Relaxed surfaces of ReN2BeOH (Pm)

Miller indices refer to the conventional cell with roughly a = 4.8 Å, b = 2.8 Å, c = 7.5 Å, beta = 102.5°. A slab's termination, or an adsorbate's site, needn't be the most stable one. Unless it was free, the lattice is the bulk crystal's, which may come from another functional.

A (001) slab (4 Be, 4 H, 8 N, 4 O and 4 Re atoms), relaxed in r2SCAN+rVV10 with the first 10 atoms held:
24
Lattice="2.7871 0 0 0 4.8305 0 0 0 28.5891" pbc="T T F"
Re 0 0.013 11.739
Re 1.394 2.401 11.745
N 0 1.607 12.984
N 1.394 4.026 12.962
H 1.394 4.031 14.022
H 0 1.616 14.567
O 0 1.617 15.604
O 1.394 4.019 15.641
Be 1.394 2.473 16.101
Be 0 4.763 16.078
H 0 3.282 7.332
O 1.394 0.797 8.331
O 0 3.242 8.297
Be 0 1.485 8.765
Be 1.394 4.137 8.824
N 0 1.612 10.494
N 1.394 4.022 10.51
N 1.394 2.418 17.813
N 0 4.829 17.786
Re 1.394 0.783 19.041
Re 0 3.245 19.038
N 1.394 2.416 20.26
N 0 4.825 20.276
H 1.394 2.447 21.272
